Relaxed point defects in K2ZnSiTe4 (I-42m)

Each is one defect in a periodic cell, named by the atoms that it adds and removes. Nearby atoms may have rearranged, and its site needn't be the most stable one. Unless it was free, the lattice is the bulk crystal's, which may come from another functional.

One Te vacancy (K12Si6Te23Zn6, charge +2), relaxed in r2SCAN+rVV10:
47
Lattice="4.2439 4.2439 10.3365 -4.2439 -4.2439 10.3365 8.4879 -8.4879 0" pbc="T T T"
Te 5.675 -5.635 1.582
Te 2.862 -2.815 1.578
Zn 4.251 -4.244 3.398
Si -0.324 -0.333 3.914
Te 7.094 -7.039 5.168
Te 2.87 -5.611 5.241
Te 5.64 -2.859 5.223
Te 1.443 -1.422 5.171
Si 4.26 -4.232 6.846
K 4.192 -8.476 6.87
K 0.008 -4.314 6.874
K 8.518 -4.125 6.916
K 4.359 0.024 6.913
Zn 0.063 0.053 7.028
Te 5.651 -5.626 8.451
Te 2.873 -2.839 8.455
Te 1.402 -7.097 8.676
Te -1.357 -1.355 8.747
Te 7.128 -1.357 8.723
Te 1.448 1.434 8.813
Zn 12.34 -4.63 10.028
Si 0.036 -8.458 10.314
K 4.247 -8.356 10.277
K 0.13 -4.243 10.271
Zn 4.249 -4.247 10.306
K 8.373 -4.222 10.341
K 4.27 -0.12 10.344
Si 0.02 0.014 10.384
Te 7.074 -7.101 11.97
Te 1.385 -1.425 11.972
Te 2.869 -5.615 12.148
Te 5.63 -2.868 12.138
Te 2.893 2.889 12.25
K 4.238 -8.445 13.768
K 0.036 -4.259 13.773
Si 4.253 -4.24 13.765
K 8.427 -4.192 13.77
K 4.297 -0.068 13.765
Zn 0.001 -0.004 13.764
Te 5.647 -5.638 15.369
Te 2.859 -2.845 15.373
Te 7.103 -9.866 15.617
Te 1.394 1.393 15.59
Zn 4.251 -4.246 17.196
Si 0.019 0.018 17.204
Te 7.124 -7.05 18.847
Te 1.427 -1.374 18.852

One Te vacancy (K12Si6Te23Zn6, charge -2), relaxed in r2SCAN+rVV10:
47
Lattice="4.2439 4.2439 10.3365 -4.2439 -4.2439 10.3365 8.4879 -8.4879 0" pbc="T T T"
Si 4.264 -4.22 0.058
Te 5.651 -5.618 1.702
Te 2.873 -2.84 1.71
Si 8.843 -8.119 3.326
Zn 4.258 -4.238 3.52
Te 7.102 -7.089 5.085
Te 1.385 -1.378 5.08
Te 2.864 -5.628 5.356
Te 5.652 -2.855 5.359
K 4.333 -8.556 6.871
Zn 8.458 -8.506 6.858
K 8.576 -4.323 6.88
K -0.062 -4.156 6.869
K 4.171 0.083 6.881
Si 4.256 -4.241 6.954
Te 5.65 -5.635 8.571
Te 2.863 -2.843 8.568
Te 1.389 -7.113 8.726
Te 1.38 1.379 8.705
Te -1.414 -1.415 8.773
Te 7.109 -1.37 8.789
Zn 3.89 3.878 9.952
K 4.219 -8.495 10.328
K 0.008 -4.273 10.322
Si 0.003 0 10.336
Zn 4.255 -4.239 10.375
K 8.575 -4.229 10.367
K 4.255 0.079 10.369
Te 7.071 -7.094 11.919
Te 1.396 -1.422 11.916
Te 2.864 -5.623 12.215
Te 11.477 -5.491 12.182
Te 5.646 -2.861 12.214
K 4.227 -8.541 13.78
K -0.052 -4.269 13.777
K 8.569 -4.294 13.779
Si 4.253 -4.238 13.832
Zn -0.056 -0.056 13.81
K 4.2 0.075 13.777
Te -1.606 -1.614 15.213
Te 5.642 -5.646 15.438
Te 2.841 -2.839 15.429
Te 1.405 1.398 15.447
Si -0.086 -0.117 17.097
Zn 4.216 -4.26 17.253
Te 7.026 -6.962 18.924
Te 1.546 -1.49 18.95

One Te vacancy (K12Si6Te23Zn6, charge -1, atomic moments summing to 0.6 μB), relaxed in r2SCAN+rVV10:
47
Lattice="4.2439 4.2439 10.3365 -4.2439 -4.2439 10.3365 8.4879 -8.4879 0" pbc="T T T"
Te 5.66 -5.631 1.663
Te 2.865 -2.83 1.663
Si 8.863 -8.108 3.362
Zn 4.261 -4.232 3.483
Te 7.112 -7.089 5.093
Te 1.389 -1.376 5.091
Te 2.874 -5.611 5.325
Te 5.64 -2.855 5.322
K 4.32 -8.506 6.868
Zn 8.461 -8.51 6.866
K 8.485 -4.308 6.895
K -0.013 -4.173 6.866
Si 4.258 -4.235 6.942
K 4.184 -0.008 6.892
Te 5.637 -5.637 8.568
Te 2.858 -2.851 8.565
Te 1.39 -7.113 8.712
Te 1.38 1.372 8.731
Te -1.414 -1.413 8.774
Te 7.111 -1.373 8.781
Zn 3.796 3.791 9.95
K 4.212 -8.49 10.317
K 0.002 -4.282 10.308
Si -0.007 -0.009 10.343
Si 0.025 -8.466 10.375
Zn 4.25 -4.242 10.38
K 8.542 -4.242 10.375
K 4.247 0.043 10.373
Te 7.063 -7.111 11.938
Te 1.38 -1.432 11.933
Te 2.861 -5.626 12.218
Te 11.505 -5.466 12.24
Te 5.64 -2.857 12.209
K 4.254 -8.547 13.8
K 8.553 -4.271 13.79
K -0.065 -4.24 13.794
Si 4.254 -4.24 13.826
Zn -0.027 -0.036 13.776
K 4.226 0.059 13.783
Te 5.646 -5.648 15.429
Te 2.85 -2.838 15.426
Te -1.487 -1.492 15.444
Te 1.41 1.393 15.496
Si -0.027 -0.041 17.111
Zn 4.221 -4.267 17.242
Te 7.042 -7.045 18.818
Te 1.448 -1.465 18.827

One Zn vacancy (K12Si6Te24Zn5, charge -2), relaxed in r2SCAN+rVV10:
47
Lattice="4.2439 4.2439 10.3365 -4.2439 -4.2439 10.3365 8.4879 -8.4879 0" pbc="T T T"
Si 4.246 -4.241 0.078
Te 5.632 -5.632 1.706
Te 2.857 -2.85 1.706
Si 0.002 0.003 3.39
Zn 4.242 -4.243 3.507
Te 7.086 -7.076 5.042
Te 1.404 -1.406 5.042
Te 2.856 -5.625 5.337
Te 5.634 -2.859 5.326
Zn 8.484 -8.49 6.812
K 4.293 -8.49 6.865
K 8.489 -4.272 6.873
K -0.007 -4.201 6.873
Si 4.248 -4.24 6.947
K 4.211 -0.002 6.867
Te 5.643 -5.646 8.545
Te 2.845 -2.842 8.545
Te -1.38 -1.379 8.649
Te 1.39 1.38 8.632
Te 1.384 -7.117 8.783
Te 7.104 -1.378 8.8
K 4.232 -8.766 10.331
Si 8.493 -8.481 10.256
K -0.284 -4.258 10.327
Zn 4.234 -4.253 10.345
K 8.786 -4.232 10.326
K 4.253 0.284 10.332
Te 7.101 -7.08 11.856
Te 1.395 -1.397 11.856
Te 5.636 -2.863 12.134
Te 2.848 -5.63 12.153
Te 11.294 -5.68 12.32
Te -2.812 -2.816 12.296
Zn 8.485 -8.489 13.737
K 4.294 -8.458 13.786
K 8.456 -4.281 13.788
K 0.025 -4.199 13.788
Si 4.247 -4.242 13.773
K 4.207 -0.035 13.786
Te 5.626 -5.627 15.431
Te 2.864 -2.857 15.427
Te 1.373 1.361 15.55
Te 7.111 -9.856 15.554
Si -0.002 0 17.244
Zn 4.235 -4.25 17.263
Te 7.04 -7.019 18.66
Te 1.45 -1.462 18.661

One Zn vacancy (K12Si6Te24Zn5, charge -1, atomic moments summing to 0.6 μB), relaxed in r2SCAN+rVV10:
47
Lattice="4.2439 4.2439 10.3365 -4.2439 -4.2439 10.3365 8.4879 -8.4879 0" pbc="T T T"
Si 4.249 -4.242 0.071
Te 5.641 -5.64 1.683
Te 2.854 -2.844 1.679
Zn 4.24 -4.247 3.494
Si -0.001 -0.002 3.47
Te 7.087 -7.07 5.076
Te 1.406 -1.413 5.078
Te 2.858 -5.623 5.327
Te 5.63 -2.867 5.313
Zn -0.003 -0.002 6.846
K 4.308 -8.47 6.87
K 8.464 -4.287 6.87
K 0.018 -4.191 6.869
Si 4.247 -4.241 6.943
K 4.198 -0.021 6.873
Te 5.639 -5.64 8.552
Te 2.851 -2.845 8.552
Te 7.101 -9.872 8.674
Te 1.395 1.39 8.656
Te 1.389 -7.114 8.786
Te 7.097 -1.369 8.796
K 4.232 -8.698 10.327
K -0.192 -4.263 10.321
K 8.702 -4.225 10.32
Si 0.008 0.006 10.266
K 4.255 0.224 10.328
Zn 4.232 -4.255 10.358
Te 7.092 -7.083 11.858
Te 1.402 -1.399 11.862
Te 2.854 -5.629 12.178
Te 5.628 -2.865 12.156
Te 11.322 -5.636 12.311
Te -2.847 -2.864 12.289
Zn 8.477 -8.496 13.705
K 4.275 -8.449 13.786
K 0.044 -4.23 13.794
Si 4.247 -4.241 13.793
K 8.437 -4.246 13.795
K 4.227 -0.043 13.786
Te 9.871 -7.091 15.488
Te 5.624 -5.633 15.46
Te 2.866 -2.85 15.458
Te -1.393 -1.404 15.504
Si 0.001 0.001 17.143
Zn 4.241 -4.243 17.281
Te 7.06 -7.067 18.626
Te 1.432 -1.412 18.634

One Si vacancy (K12Si5Te24Zn6, charge -4), relaxed in r2SCAN+rVV10:
47
Lattice="4.2439 4.2439 10.3365 -4.2439 -4.2439 10.3365 8.4879 -8.4879 0" pbc="T T T"
Si 4.245 -4.244 0.066
Zn 0.002 -0.012 0.396
Te 5.638 -5.644 1.682
Te 2.847 -2.846 1.678
Zn 4.24 -4.244 3.51
Te 6.903 -6.887 5.156
Te 1.585 -1.6 5.154
Te 2.858 -5.629 5.345
Te 5.63 -2.861 5.335
Zn 0 0 6.423
K 4.333 -8.439 6.875
K 8.433 -4.319 6.882
K 0.046 -4.164 6.88
K 4.162 -0.058 6.878
Si 4.247 -4.245 6.974
Te 7.147 -9.825 8.504
Te 1.346 1.34 8.5
Te 5.616 -5.627 8.65
Te 2.87 -2.871 8.649
Te 1.381 -7.119 8.75
Te 7.097 -1.384 8.775
Si 0.001 0.002 10.171
K 4.301 -8.606 10.296
K 8.608 -4.305 10.3
K -0.118 -4.189 10.299
K 4.18 0.115 10.299
Zn 4.236 -4.256 10.437
Te 7.102 -7.095 11.87
Te 1.382 -1.393 11.871
Te 11.167 -5.805 11.975
Te -2.684 -2.691 11.965
Te 2.832 -5.645 12.287
Te 5.647 -2.855 12.269
Zn 8.477 -8.496 13.712
K 4.298 -8.692 13.764
K 8.696 -4.295 13.771
K -0.213 -4.194 13.771
Si 4.243 -4.244 13.848
K 4.191 0.2 13.766
Te 5.642 -5.649 15.447
Te 2.84 -2.84 15.445
Te 7.112 -9.857 15.609
Te 1.362 1.357 15.593
Zn 4.228 -4.257 17.257
Si -0.003 -0.002 17.263
Te 7.077 -7.074 18.798
Te 1.409 -1.418 18.797

One Si vacancy (K12Si5Te24Zn6, charge -3, atomic moments summing to 0.6 μB), relaxed in r2SCAN+rVV10:
47
Lattice="4.2439 4.2439 10.3365 -4.2439 -4.2439 10.3365 8.4879 -8.4879 0" pbc="T T T"
Si 4.243 -4.246 0.039
Zn 0.001 -0.004 0.254
Te 5.641 -5.641 1.647
Te 2.843 -2.85 1.644
Zn 4.229 -4.256 3.476
Te 6.976 -6.925 5.141
Te 1.519 -1.567 5.141
Te 2.865 -5.64 5.319
Te 5.612 -2.861 5.298
Zn 0.005 -0.001 6.525
K 4.335 -8.453 6.877
K 8.44 -4.293 6.883
K 0.038 -4.188 6.884
Si 4.245 -4.246 6.941
K 4.163 -0.045 6.877
Te 5.622 -5.624 8.607
Te 2.863 -2.873 8.607
Te -1.333 -1.339 8.609
Te 1.346 1.343 8.618
Te 1.376 -7.112 8.732
Te 7.099 -1.383 8.746
K 4.275 -8.528 10.311
K 8.548 -4.275 10.316
K -0.065 -4.217 10.313
Si -0.001 -0.001 10.278
K 4.211 0.027 10.316
Zn 4.244 -4.248 10.41
Te 5.765 -11.182 11.936
Te 7.099 -7.086 11.929
Te 1.383 -1.406 11.931
Te 2.716 2.685 11.937
Te 5.651 -2.862 12.25
Te 2.836 -5.629 12.259
K 4.289 -8.65 13.765
Zn 8.477 -8.496 13.759
K 8.696 -4.288 13.77
K -0.215 -4.199 13.767
Si 4.243 -4.241 13.835
K 4.201 0.157 13.769
Te 5.647 -5.647 15.428
Te 2.835 -2.84 15.429
Te 7.098 -9.86 15.627
Te 1.375 1.361 15.614
Zn 4.232 -4.253 17.239
Si -0.004 -0.003 17.259
Te 7.088 -7.079 18.815
Te 1.397 -1.412 18.815

One interstitial Te atom (K12Si6Te25Zn6, charge -2), loosely relaxed in r2SCAN+rVV10:
49
Lattice="4.2439 4.2439 10.3365 -4.2439 -4.2439 10.3365 8.4879 -8.4879 0" pbc="T T T"
Si 4.168 -4.108 0.091
Zn 0.376 -0.44 0.233
Te 5.538 -5.593 1.727
Te 2.835 -2.802 1.845
Si 8.436 -8.514 3.503
Zn 4.217 -4.228 3.567
Te 6.977 -7.155 5.08
Te 1.351 -1.386 5.154
Te 2.778 -5.62 5.388
Te 5.611 -2.825 5.406
K 8.341 -4.53 6.796
K 4.091 -8.626 6.897
Zn 8.451 -8.443 6.937
K -0.187 -4.178 6.943
Si 4.176 -4.217 6.949
K 4.227 0.165 6.93
Te 2.785 -2.773 8.512
Te 5.523 -5.661 8.551
Te 9.883 -7.004 8.724
Te 7.084 -9.794 8.791
Te 1.328 -6.95 8.785
Te 7.006 -1.22 8.769
K 4.061 -8.655 10.298
Si 8.497 -8.401 10.345
Zn 4.153 -4.193 10.328
K -0.022 -4.16 10.427
K 8.345 -4.236 10.38
K 4.173 0.024 10.418
Te 6.98 -7.059 11.898
Te 1.362 -1.335 11.943
Te 2.767 -5.558 12.137
Te 5.559 -2.769 12.087
Te 11.293 -5.614 12.187
Te 5.578 -11.355 12.264
Si 4.127 -4.1 13.736
K 4.173 -8.397 13.773
Zn 8.382 -8.443 13.751
K -0.07 -4.224 13.842
K 8.329 -4.208 13.78
K 4.244 0.064 13.809
Te 9.878 -6.98 15.313
Te 2.66 -2.623 15.337
Te 5.418 -5.484 15.438
Te 6.978 -9.884 15.467
Si 0.677 -0.629 16.764
Zn 4.1 -3.996 17.235
Te 8.323 -7.6 18.742
Te 5.854 -6.536 18.699
Te 1.811 -1.814 19.276

One interstitial Te atom (K12Si6Te25Zn6, charge -1, atomic moments summing to 0.5 μB), loosely relaxed in r2SCAN+rVV10:
49
Lattice="4.2439 4.2439 10.3365 -4.2439 -4.2439 10.3365 8.4879 -8.4879 0" pbc="T T T"
Si 4.181 -4.138 0.063
Zn 0.373 -0.428 0.199
Te 5.52 -5.577 1.718
Te 2.816 -2.774 1.745
Zn 4.19 -4.193 3.532
Si -0.024 -0.035 3.493
Te 6.993 -7.167 5.05
Te 1.372 -1.393 5.14
Te 2.785 -5.605 5.349
Te 5.59 -2.826 5.371
K 8.285 -4.573 6.783
K 4.072 -8.571 6.892
Zn 8.486 -8.438 6.92
K -0.087 -4.165 6.918
Si 4.168 -4.212 6.938
K 4.19 0.074 6.905
Te 5.505 -5.664 8.545
Te 2.785 -2.776 8.517
Te 9.886 -7.002 8.736
Te 7.118 -9.769 8.777
Te 1.317 -6.956 8.772
Te 6.974 -1.233 8.765
K 4.099 -8.547 10.336
Zn 4.147 -4.198 10.333
Si 8.518 -8.409 10.36
K 8.281 -4.289 10.424
K -0.034 -4.161 10.395
K 4.171 0.034 10.397
Te 1.386 -1.36 11.943
Te 7.019 -7.102 11.964
Te 5.548 -2.779 12.106
Te 2.765 -5.562 12.153
Te 11.314 -5.626 12.187
Te -2.873 -2.875 12.263
Si 4.143 -4.131 13.74
Zn 8.446 -8.489 13.773
K 4.173 -8.43 13.787
K -0.046 -4.227 13.834
K 8.35 -4.233 13.793
K 4.268 0.041 13.798
Te 5.438 -5.527 15.42
Te 2.73 -2.694 15.354
Te 1.456 1.445 15.383
Te 7.047 -9.882 15.563
Si 0.536 -0.442 16.952
Zn 4.136 -4.047 17.231
Te 5.689 -6.565 18.732
Te 8.237 -7.382 18.853
Te 1.724 -1.745 19.043

One interstitial K atom (K13Si6Te24Zn6, charge +1), loosely relaxed in r2SCAN+rVV10:
49
Lattice="4.2439 4.2439 10.3365 -4.2439 -4.2439 10.3365 8.4879 -8.4879 0" pbc="T T T"
Zn 8.368 -8.406 0.125
Si 4.176 -4.117 0.234
Te 5.674 -5.558 1.647
Te 2.861 -2.729 1.865
Si 0.049 -0.029 3.468
Zn 4.336 -4.196 3.568
Te 1.445 -1.442 5.042
Te 7.136 -7.146 5.065
Te 2.929 -5.601 5.352
Te 5.798 -2.888 5.411
K 4.323 -8.532 6.815
K 8.556 -4.687 6.865
K 0.082 -4.151 6.892
Zn 0.021 -0.109 6.865
K 4.154 -0.08 6.902
Si 4.326 -4.256 6.982
Te 5.667 -5.687 8.589
Te 2.912 -2.871 8.566
Te -1.386 -1.494 8.647
Te 1.431 1.279 8.66
Te 1.275 -7.05 8.853
Te 6.742 -1.183 9.193
Si 0.044 -0.136 10.24
K 4.279 -8.493 10.304
K 8.459 -4.241 10.334
Zn 4.267 -4.256 10.407
K -0.013 -4.241 10.395
K 4.081 0.201 10.518
Te 7.201 -7.186 11.831
Te 1.443 -1.505 11.881
Te 2.909 -5.645 12.222
Te 11.3 -5.6 12.23
Te -2.844 -2.878 12.174
Te 5.609 -2.792 12.19
K 4.27 -8.526 13.736
K 8.611 -3.946 13.686
Zn 0.068 -0.064 13.653
Si 4.461 -4.379 13.796
K 0.134 -4.238 13.823
K 4.247 -0.072 13.841
Te 6.198 -5.878 14.753
Te 2.971 -2.96 15.438
Te -1.296 -1.454 15.526
Te 1.432 1.315 15.527
Si 0.042 -0.044 17.108
K 4.657 -5.555 17.299
Zn 3.102 -3.12 18.07
Te 7.139 -7.191 18.803
Te 1.352 -1.344 18.89

One interstitial Zn atom (K12Si6Te24Zn7, charge +2), relaxed in r2SCAN+rVV10:
49
Lattice="4.2439 4.2439 10.3365 -4.2439 -4.2439 10.3365 8.4879 -8.4879 0" pbc="T T T"
Si 4.27 -4.26 0.126
Zn 0.049 -0.075 0.134
Te 5.669 -5.675 1.643
Te 2.855 -2.853 1.637
Zn 4.258 -4.272 3.505
Si 0.02 -0.024 3.455
Te 7.118 -7.106 5.037
Te 1.421 -1.417 5.038
Te 2.879 -5.646 5.346
Te 5.645 -2.889 5.326
K 4.458 -8.472 6.865
K 8.462 -4.452 6.867
K 0.052 -4.068 6.863
K 4.081 -0.059 6.863
Zn 0.021 -0.024 6.877
Si 4.267 -4.262 6.962
Te 5.647 -5.655 8.586
Te 2.878 -2.878 8.587
Te 1.386 -7.167 8.695
Te -1.364 -1.399 8.72
Te 7.159 -1.364 8.709
Te 1.408 1.359 8.708
Si 0.023 -0.016 10.326
K 4.302 -8.489 10.365
Zn 4.262 -4.27 10.419
K 8.509 -4.302 10.359
K 0.045 -4.232 10.356
K 4.228 -0.041 10.36
Te 7.122 -7.106 11.931
Te 1.415 -1.417 11.926
Te -2.832 -2.885 12.172
Te 2.867 2.823 12.189
Te 2.873 -5.647 12.259
Te 5.65 -2.892 12.252
Zn 0.016 -0.029 13.716
K 4.241 -8.517 13.773
K 0.01 -4.282 13.78
K 8.51 -4.239 13.781
K 4.299 -0.016 13.775
Si 4.264 -4.268 13.868
Te 5.739 -5.754 15.324
Te 2.79 -2.777 15.323
Te 1.412 1.37 15.544
Te -1.377 -1.407 15.564
Si 0.019 -0.01 17.093
Zn 5.345 -5.362 17.829
Zn 3.229 -3.204 17.807
Te 7.163 -7.146 18.849
Te 1.379 -1.38 18.83

One interstitial Zn atom (K12Si6Te24Zn7, charge +1, atomic moments summing to 0.6 μB), loosely relaxed in r2SCAN+rVV10:
49
Lattice="4.2439 4.2439 10.3365 -4.2439 -4.2439 10.3365 8.4879 -8.4879 0" pbc="T T T"
Si 4.273 -4.263 0.134
Zn 0.036 -0.059 0.109
Te 5.698 -5.701 1.68
Te 2.834 -2.832 1.674
Zn 4.254 -4.278 3.468
Si 0.025 -0.022 3.465
Te 7.121 -7.113 5.062
Te 1.416 -1.415 5.068
Te 2.875 -5.639 5.31
Te 5.645 -2.898 5.292
K 4.423 -8.478 6.865
K 8.476 -4.414 6.869
Si 4.265 -4.262 6.929
K 0.044 -4.109 6.868
K 4.119 -0.053 6.865
Zn 0.019 -0.024 6.892
Te 5.649 -5.65 8.563
Te 2.882 -2.879 8.57
Te 1.426 -7.114 8.675
Te -1.367 -1.408 8.733
Te 7.115 -1.419 8.697
Te 1.411 1.367 8.719
Si 0.026 -0.018 10.328
K 4.275 -8.505 10.358
K 0.029 -4.262 10.354
Zn 4.266 -4.27 10.409
K 8.517 -4.272 10.357
K 4.257 -0.02 10.355
Te 7.117 -7.104 11.919
Te 1.421 -1.422 11.919
Te -2.831 -2.889 12.172
Te 5.643 -2.898 12.25
Te 2.873 2.832 12.191
Te 2.89 -5.645 12.256
Zn 0.016 -0.028 13.712
K 4.238 -8.521 13.776
K 0.013 -4.297 13.779
K 8.511 -4.224 13.779
K 4.299 -0.016 13.78
Si 4.264 -4.265 13.889
Te 5.738 -5.745 15.348
Te 2.791 -2.791 15.354
Te -1.384 -1.419 15.526
Te 1.421 1.383 15.506
Si 0.023 -0.013 17.077
Zn 5.32 -5.323 17.876
Zn 3.231 -3.229 17.872
Te 7.141 -7.126 18.838
Te 1.398 -1.403 18.829

One interstitial Si atom (K12Si7Te24Zn6, charge +4), loosely relaxed in r2SCAN+rVV10:
49
Lattice="4.2439 4.2439 10.3365 -4.2439 -4.2439 10.3365 8.4879 -8.4879 0" pbc="T T T"
Si 4.306 -4.287 0.096
Zn 0.59 -0.607 0.469
Te 2.868 -2.853 1.536
Te 5.669 -5.669 1.645
Zn 4.283 -4.282 3.522
Si 0.022 -0.018 3.492
Te 7.111 -7.101 5.035
Te 1.422 -1.425 5.047
Te 2.891 -5.652 5.356
Te 5.649 -2.894 5.354
K 0.036 -4 6.849
K 4.574 -8.439 6.876
K 8.424 -4.558 6.884
Zn 0.021 -0.03 6.899
K 4.007 -0.041 6.852
Si 4.277 -4.28 6.99
Te 1.417 -7.251 8.53
Te 7.259 -1.393 8.55
Te 5.651 -5.659 8.625
Te 2.882 -2.888 8.595
Te -1.36 -1.403 8.745
Te 1.404 1.356 8.734
K 4.341 -8.511 10.386
Zn 4.262 -4.274 10.425
K 8.514 -4.345 10.388
K 0.081 -4.171 10.365
K 4.166 -0.082 10.367
Si 0.011 -0.008 10.356
Te 7.083 -7.081 11.941
Te 1.392 -1.4 11.972
Te -2.807 -2.879 12.21
Te 2.867 2.807 12.228
Te 2.862 -5.649 12.271
Te 5.658 -2.879 12.257
Zn 8.462 -8.494 13.711
K 4.204 -8.526 13.784
K -0.009 -4.311 13.791
Si 4.172 -4.168 13.814
K 8.524 -4.201 13.788
K 4.33 0.003 13.782
Te 5.68 -5.686 15.338
Te 2.718 -2.706 15.285
Te 7.042 -9.867 15.54
Te 9.869 -7.066 15.513
Si 8.415 -8.412 16.997
Si 5.379 -5.374 17.786
Zn 3.12 -3.109 17.762
Te 7.031 -7.026 18.826
Te 1.321 -1.319 18.755

One interstitial Si atom (K12Si7Te24Zn6, charge +3, atomic moments summing to 0.6 μB), relaxed in r2SCAN+rVV10:
49
Lattice="4.2439 4.2439 10.3365 -4.2439 -4.2439 10.3365 8.4879 -8.4879 0" pbc="T T T"
Si 4.246 -4.23 0.086
Zn 0.581 -0.596 0.426
Te 5.638 -5.637 1.615
Te 2.826 -2.814 1.585
Zn 4.26 -4.272 3.504
Si 0.02 -0.017 3.489
Te 7.11 -7.102 5.043
Te 1.417 -1.421 5.055
Te 2.876 -5.644 5.335
Te 5.644 -2.888 5.317
K 4.508 -8.445 6.868
K 8.435 -4.504 6.876
K 0.038 -4.033 6.855
Zn 0.019 -0.029 6.896
K 4.045 -0.044 6.856
Si 4.268 -4.265 6.957
Te 5.64 -5.651 8.592
Te 2.882 -2.878 8.578
Te 1.381 -7.106 8.654
Te -1.368 -1.4 8.737
Te 7.13 -1.372 8.662
Te 1.404 1.361 8.724
Si 0.014 -0.01 10.344
K 4.307 -8.52 10.365
Zn 4.263 -4.268 10.413
K 8.521 -4.315 10.367
K 0.085 -4.176 10.364
K 4.181 -0.08 10.363
Te 7.091 -7.089 11.933
Te 1.399 -1.4 11.961
Te -2.812 -2.881 12.203
Te 5.654 -2.88 12.246
Te 2.867 2.815 12.218
Te 2.875 -5.651 12.257
Zn 8.472 -8.499 13.715
K 4.206 -8.529 13.771
K 0.002 -4.303 13.789
Si 4.212 -4.208 13.831
K 8.519 -4.201 13.776
K 4.313 -0.002 13.783
Te 5.708 -5.72 15.321
Te 2.75 -2.74 15.298
Te 7.072 -9.885 15.547
Te 9.88 -7.088 15.524
Si 8.453 -8.453 17.039
Si 5.384 -5.372 17.836
Zn 3.187 -3.178 17.778
Te 7.11 -7.113 18.816
Te 1.378 -1.373 18.75

Te in place of one K atom (K11Si6Te25Zn6, charge +1), loosely relaxed in r2SCAN+rVV10:
48
Lattice="4.2439 4.2439 10.3365 -4.2439 -4.2439 10.3365 8.4879 -8.4879 0" pbc="T T T"
Te 5.727 -5.428 1.42
Te 2.823 -2.797 1.554
Si 8.407 -8.463 3.436
Zn 4.275 -4.128 3.372
Te 1.391 -1.386 4.959
Te 7.025 -7.166 5.13
Te 2.946 -5.586 5.18
Te 5.707 -2.82 5.187
K -0.022 -4.222 6.775
Si 4.318 -4.206 6.801
Zn 0.012 -0.092 6.864
K 4.323 -0.034 6.855
K 8.513 -4.253 7.055
K 4.222 -8.477 7.33
Te 5.699 -5.59 8.423
Te 2.887 -2.827 8.403
Te 1.3 -6.98 8.532
Te -1.401 -1.452 8.677
Te 7.105 -1.356 8.695
Te 1.376 1.315 8.698
Si -0.036 -8.316 10.174
K -0.047 -4.214 10.233
Zn 4.389 -4.119 10.16
Zn 12.672 -4.278 10.304
Si -0.006 -0.105 10.259
K 4.215 -0.004 10.298
K 8.524 -4.271 10.375
Te 4.094 -8.218 11.338
Te 7.056 -7.181 11.878
Te 2.95 -5.613 11.928
Te 1.383 -1.449 11.932
Te 5.534 -11.313 12.105
Te 5.721 -2.884 12.111
Te 11.285 -5.625 12.161
K -0.065 -4.26 13.698
Si 4.391 -4.325 13.729
K 4.248 -0.009 13.713
Zn -0.038 -0.123 13.785
K 8.499 -4.275 13.923
K 4.403 -8.698 14.371
Te 2.861 -2.94 15.193
Te 5.693 -5.679 15.408
Te 9.805 -7.155 15.574
Te -1.317 -1.519 15.663
Zn 4.199 -4.246 17.134
Si -0.005 -0.041 17.244
Te 7.07 -7.135 18.818
Te 1.397 -1.406 18.857

Te in place of one K atom (K11Si6Te25Zn6, charge +3), relaxed in r2SCAN+rVV10:
48
Lattice="4.2439 4.2439 10.3365 -4.2439 -4.2439 10.3365 8.4879 -8.4879 0" pbc="T T T"
Te 2.884 -2.814 1.541
Te 5.623 -5.702 1.599
Si 8.303 -8.438 3.405
Zn 4.13 -3.944 3.546
Te 6.976 -7.008 5.004
Te 1.36 -1.223 4.954
Te 2.916 -5.573 5.199
Te 5.633 -2.757 5.305
K 4.295 -8.459 6.806
Zn 8.379 -8.382 6.822
K 0.124 -4.132 6.818
K 8.321 -4.29 6.872
Si 4.253 -4.217 6.894
K 4.228 0.034 6.93
Te 5.534 -5.684 8.513
Te 2.836 -2.811 8.476
Te 9.747 -7.151 8.738
Te 7.126 -1.399 8.721
Te 6.96 -9.825 8.761
Te 1.699 -7.343 8.874
Te 3.811 -9.478 10.244
K 8.285 -4.339 10.337
K 0.173 -4.222 10.308
Zn 4.208 -4.237 10.337
K 4.173 -0.103 10.339
Si 8.477 -0.039 10.317
Zn 4.321 3.866 10.315
Si 8.347 -8.451 10.418
Te 5.502 -11.325 12.046
Te 6.912 -7.108 11.995
Te 1.277 -1.347 12.004
Te 11.242 -5.653 12.117
Te 2.863 -5.542 12.223
Te 5.631 -2.831 12.155
K 4.178 -8.377 13.736
K 4.274 0.005 13.744
Zn 8.39 -8.391 13.81
K 8.402 -4.305 13.754
Si 4.292 -4.205 13.825
K 0.096 -4.113 13.839
Te 5.676 -5.682 15.394
Te 2.992 -2.816 15.526
Te 1.508 1.417 15.556
Te 7.115 -9.768 15.808
Zn 4.35 -4.344 17.243
Si 0.319 -0.038 17.173
Te 7.111 -7.272 18.781
Te 1.618 -1.444 18.842
